Relaxed structures from a DFT study of RuO(acac) adsorbed on Ru(10-11)

They can include metastable forms and reference structures, such as a clean host or a free molecule. Learned potentials proposed many of the starting structures, and made any amorphous part.

A slab (C5H7O3Ru57), relaxed in rev-vdW-DF2 with the first 28 atoms held:
72
Lattice="9.7555 0 0 -4.8777 9.4871 0 0 0 27.5" pbc="T T F"
Ru 3.493 0 6
Ru 8.371 1.355 6
Ru 3.493 2.711 6
Ru -1.385 4.066 6
Ru 3.493 5.421 6
Ru -1.385 6.777 6
Ru 3.493 8.132 6
Ru 0.866 0 6.343
Ru 5.743 1.355 6.343
Ru 0.866 2.711 6.343
Ru 5.744 4.066 6.343
Ru 0.866 5.421 6.343
Ru 5.744 6.777 6.343
Ru 0.866 8.132 6.343
Ru 7.241 0 8.058
Ru 2.363 1.355 8.058
Ru 7.241 2.711 8.058
Ru 2.363 4.066 8.058
Ru -2.515 5.421 8.058
Ru 2.363 6.777 8.058
Ru -2.515 8.132 8.058
Ru 4.614 0 8.401
Ru -0.264 1.355 8.401
Ru 4.614 2.711 8.401
Ru -0.264 4.066 8.401
Ru 4.614 5.421 8.401
Ru -0.264 6.777 8.401
Ru 4.614 8.132 8.401
Ru 1.239 0.005 10.13
Ru 1.233 2.723 10.131
Ru 6.092 4.068 10.135
Ru 1.209 5.437 10.145
Ru 6.128 6.768 10.132
Ru 6.12 1.353 10.183
Ru 1.244 8.138 10.174
Ru 8.37 0.009 10.476
Ru 3.465 1.351 10.491
Ru 8.341 2.722 10.479
Ru 3.479 4.068 10.483
Ru -1.408 5.433 10.503
Ru 3.481 6.778 10.466
Ru -1.414 8.145 10.495
Ru 4.998 0.01 12.122
Ru 5.02 2.693 12.145
Ru 0.131 4.075 12.134
Ru 4.999 5.414 12.119
Ru 0.154 6.79 12.137
Ru 5.013 8.034 12.085
Ru 0.145 1.482 12.17
Ru 2.365 2.77 12.425
Ru 7.209 4.033 12.411
Ru 2.34 5.43 12.414
Ru 2.387 0.049 12.521
Ru 7.268 1.412 12.533
Ru 2.372 8.072 12.519
Ru -2.486 6.711 12.607
O 3.031 9.472 13.809
Ru -4.729 9.268 14.04
O -2.73 9.006 14.545
C -2.174 7.747 14.617
C -3.006 6.583 14.797
H -0.175 8.555 14.785
H -2.461 5.681 15.096
H -0.295 6.811 15.148
C -0.806 7.779 15.246
H 5.224 4.449 15.342
C 5.384 6.607 15.292
O 4.667 7.646 15.386
H 3.728 5.339 15.789
C 4.823 5.332 15.86
H -0.914 8.019 16.32
H 5.099 5.268 16.926

A slab (C5H7O3Ru57), relaxed in rev-vdW-DF2 with the first 28 atoms held:
72
Lattice="9.7555 0 0 -4.8777 9.4871 0 0 0 27.5" pbc="T T F"
Ru 3.493 0 6
Ru 8.371 1.355 6
Ru 3.493 2.711 6
Ru -1.385 4.066 6
Ru 3.493 5.421 6
Ru -1.385 6.777 6
Ru 3.493 8.132 6
Ru 0.866 0 6.343
Ru 5.743 1.355 6.343
Ru 0.866 2.711 6.343
Ru 5.744 4.066 6.343
Ru 0.866 5.421 6.343
Ru 5.744 6.777 6.343
Ru 0.866 8.132 6.343
Ru 7.241 0 8.058
Ru 2.363 1.355 8.058
Ru 7.241 2.711 8.058
Ru 2.363 4.066 8.058
Ru -2.515 5.421 8.058
Ru 2.363 6.777 8.058
Ru -2.515 8.132 8.058
Ru 4.614 0 8.401
Ru -0.264 1.355 8.401
Ru 4.614 2.711 8.401
Ru -0.264 4.066 8.401
Ru 4.614 5.421 8.401
Ru -0.264 6.777 8.401
Ru 4.614 8.132 8.401
Ru 6.102 1.361 10.136
Ru 6.115 4.086 10.106
Ru 1.214 5.415 10.149
Ru 6.09 6.792 10.146
Ru 1.248 8.129 10.135
Ru 1.236 0 10.168
Ru 1.228 2.713 10.185
Ru -1.396 8.12 10.448
Ru 8.34 -0.001 10.503
Ru 3.467 1.368 10.467
Ru 8.335 2.705 10.492
Ru 3.479 4.079 10.474
Ru -1.409 5.428 10.486
Ru 3.456 6.778 10.501
Ru 0.098 1.36 12.132
Ru 4.98 2.778 12.147
Ru 4.992 5.434 12.13
Ru 0.135 6.78 12.12
Ru 5.017 8.127 12.145
Ru 0.082 9.458 12.075
Ru 0.112 4.056 12.154
Ru 7.21 4.121 12.405
Ru 2.32 5.374 12.427
Ru -2.544 6.789 12.417
Ru 7.219 1.428 12.531
Ru 2.358 8.131 12.511
Ru 2.378 2.708 12.607
Ru -2.53 9.467 12.578
Ru 4.18 1.25 14.023
O 2.215 1.311 14.098
O 6.271 1.453 14.424
C 7.183 0.457 14.572
C 1.854 8.551 14.646
H 2.634 7.855 14.993
H 8.729 1.869 15.126
H 9.245 0.159 15.15
C 0.552 8.236 15.194
O -0.4 9.07 15.307
C 8.412 0.845 15.363
H 1.098 6.155 15.488
H -0.663 6.488 15.452
C 0.316 6.868 15.778
H 8.178 0.787 16.442
H 0.29 6.955 16.878

A slab (C5H7O3Ru57), relaxed in rev-vdW-DF2 with the first 28 atoms held:
72
Lattice="9.7555 0 0 -4.8777 9.4871 0 0 0 27.5" pbc="T T F"
Ru 3.493 0 6
Ru 8.371 1.355 6
Ru 3.493 2.711 6
Ru -1.385 4.066 6
Ru 3.493 5.421 6
Ru -1.385 6.777 6
Ru 3.493 8.132 6
Ru 0.866 0 6.343
Ru 5.743 1.355 6.343
Ru 0.866 2.711 6.343
Ru 5.744 4.066 6.343
Ru 0.866 5.421 6.343
Ru 5.744 6.777 6.343
Ru 0.866 8.132 6.343
Ru 7.241 0 8.058
Ru 2.363 1.355 8.058
Ru 7.241 2.711 8.058
Ru 2.363 4.066 8.058
Ru -2.515 5.421 8.058
Ru 2.363 6.777 8.058
Ru -2.515 8.132 8.058
Ru 4.614 0 8.401
Ru -0.264 1.355 8.401
Ru 4.614 2.711 8.401
Ru -0.264 4.066 8.401
Ru 4.614 5.421 8.401
Ru -0.264 6.777 8.401
Ru 4.614 8.132 8.401
Ru 6.118 4.075 10.098
Ru 1.209 5.424 10.143
Ru 6.084 6.782 10.142
Ru 1.221 8.135 10.134
Ru 1.226 0.004 10.171
Ru 6.113 1.363 10.153
Ru 1.227 2.725 10.165
Ru 8.366 0.018 10.518
Ru 3.467 1.353 10.477
Ru -1.391 2.709 10.487
Ru 3.481 4.075 10.468
Ru -1.419 5.431 10.478
Ru 3.473 6.802 10.507
Ru -1.401 8.123 10.459
Ru 0.089 4.109 12.139
Ru 4.987 5.405 12.132
Ru 0.121 6.771 12.131
Ru 0.138 1.389 12.212
Ru 4.969 2.767 12.161
Ru 4.991 8.107 12.182
Ru 0.111 9.46 12.184
Ru 7.189 4.061 12.407
Ru 2.319 5.423 12.412
Ru -2.53 6.708 12.401
Ru 2.346 8.082 12.418
Ru 7.171 1.36 12.514
Ru 2.371 2.815 12.519
Ru -2.503 9.359 12.485
O 5.769 0.683 13.892
Ru 3.851 1.388 14.003
C 0.828 1.301 14.297
C -3.684 9.332 14.338
O 1.984 2.14 14.412
H 5.164 8.683 14.395
H -0.472 2.81 15.147
H -3.4 6.763 15.095
C -2.598 8.783 15.148
H 8.619 1.157 15.203
C -0.216 1.753 15.302
O -1.558 9.443 15.478
C -2.73 7.391 15.704
H -1.741 6.921 15.789
H 0.18 1.626 16.328
H -3.165 7.461 16.716

A slab (C5H7O3Ru57), relaxed in rev-vdW-DF2 with the first 28 atoms held:
72
Lattice="9.7555 0 0 -4.8777 9.4871 0 0 0 27.5" pbc="T T F"
Ru 3.493 0 6
Ru 8.371 1.355 6
Ru 3.493 2.711 6
Ru -1.385 4.066 6
Ru 3.493 5.421 6
Ru -1.385 6.777 6
Ru 3.493 8.132 6
Ru 0.866 0 6.343
Ru 5.743 1.355 6.343
Ru 0.866 2.711 6.343
Ru 5.744 4.066 6.343
Ru 0.866 5.421 6.343
Ru 5.744 6.777 6.343
Ru 0.866 8.132 6.343
Ru 7.241 0 8.058
Ru 2.363 1.355 8.058
Ru 7.241 2.711 8.058
Ru 2.363 4.066 8.058
Ru -2.515 5.421 8.058
Ru 2.363 6.777 8.058
Ru -2.515 8.132 8.058
Ru 4.614 0 8.401
Ru -0.264 1.355 8.401
Ru 4.614 2.711 8.401
Ru -0.264 4.066 8.401
Ru 4.614 5.421 8.401
Ru -0.264 6.777 8.401
Ru 4.614 8.132 8.401
Ru 1.218 2.719 10.135
Ru 1.229 5.441 10.113
Ru 1.214 8.152 10.139
Ru -3.636 9.484 10.127
Ru 6.106 1.351 10.163
Ru 6.102 4.068 10.176
Ru 6.093 6.773 10.151
Ru 3.458 1.37 10.496
Ru 8.343 2.718 10.467
Ru 3.446 4.062 10.496
Ru -1.417 5.43 10.471
Ru 3.475 6.793 10.494
Ru -1.424 8.129 10.487
Ru 3.507 9.453 10.471
Ru 0.056 1.317 12.093
Ru 4.962 2.704 12.124
Ru 4.977 5.383 12.133
Ru 0.124 6.783 12.11
Ru 0.146 9.486 12.132
Ru 0.097 4.174 12.151
Ru 5.018 8.113 12.177
Ru 2.326 5.475 12.404
Ru 2.317 8.152 12.418
Ru 2.372 0.059 12.495
Ru 2.319 2.776 12.512
Ru -2.547 6.751 12.458
Ru 7.226 1.353 12.59
Ru 7.218 4.086 12.576
Ru -0.714 2.706 13.968
O 7.088 2.73 14.093
O -3.681 7.445 14.099
H 0.421 0.29 14.447
C -2.777 8.426 14.449
C 1.524 0.263 14.456
O 1.352 2.637 14.482
C 2.161 1.552 14.603
H 4.249 1.181 15.078
H -1.343 6.949 15.075
H 3.722 2.867 15.264
H -0.807 8.619 15.346
C 3.416 1.82 15.395
C -1.677 7.955 15.368
H -2.065 7.909 16.402
H 3.216 1.642 16.468

A slab (C5H7O3Ru57), relaxed in rev-vdW-DF2 with the first 28 atoms held:
72
Lattice="9.7555 0 0 -4.8777 9.4871 0 0 0 27.5" pbc="T T F"
Ru 3.493 0 6
Ru 8.371 1.355 6
Ru 3.493 2.711 6
Ru -1.385 4.066 6
Ru 3.493 5.421 6
Ru -1.385 6.777 6
Ru 3.493 8.132 6
Ru 0.866 0 6.343
Ru 5.743 1.355 6.343
Ru 0.866 2.711 6.343
Ru 5.744 4.066 6.343
Ru 0.866 5.421 6.343
Ru 5.744 6.777 6.343
Ru 0.866 8.132 6.343
Ru 7.241 0 8.058
Ru 2.363 1.355 8.058
Ru 7.241 2.711 8.058
Ru 2.363 4.066 8.058
Ru -2.515 5.421 8.058
Ru 2.363 6.777 8.058
Ru -2.515 8.132 8.058
Ru 4.614 0 8.401
Ru -0.264 1.355 8.401
Ru 4.614 2.711 8.401
Ru -0.264 4.066 8.401
Ru 4.614 5.421 8.401
Ru -0.264 6.777 8.401
Ru 4.614 8.132 8.401
Ru 6.114 1.37 10.121
Ru 1.215 2.707 10.147
Ru 6.098 4.084 10.148
Ru 1.239 5.42 10.122
Ru 1.218 8.136 10.148
Ru 1.236 0.011 10.172
Ru 6.113 6.777 10.17
Ru 8.34 0.002 10.494
Ru 3.483 1.373 10.464
Ru 8.34 2.72 10.487
Ru 3.466 4.067 10.485
Ru -1.394 5.415 10.465
Ru 3.462 6.787 10.495
Ru -1.408 8.135 10.474
Ru 0.124 1.358 12.148
Ru 5.007 2.72 12.128
Ru 0.135 4.069 12.127
Ru 5.008 5.428 12.145
Ru 4.957 8.137 12.126
Ru 4.974 0.076 12.157
Ru 0.094 6.712 12.16
Ru 7.218 1.399 12.417
Ru 2.33 2.693 12.422
Ru 7.208 4.09 12.425
Ru 2.344 5.392 12.417
Ru 2.327 8.137 12.476
Ru 2.351 0.021 12.578
Ru -2.531 6.772 12.578
O -2.769 8.14 14.039
Ru -0.774 8.142 14.04
O 1.322 8.145 14.457
H 3.778 7.279 15.023
H 3.772 9.045 15.04
C 1.92 8.151 15.621
C 3.411 8.155 15.588
O -1.029 8.161 16.072
H 3.844 8.147 16.595
C 1.235 8.154 16.837
C -0.157 8.158 17.013
H 1.849 8.154 17.735
C -0.738 8.162 18.401
H -1.412 7.3 18.513
H -1.348 9.068 18.535
H 0.035 8.126 19.176
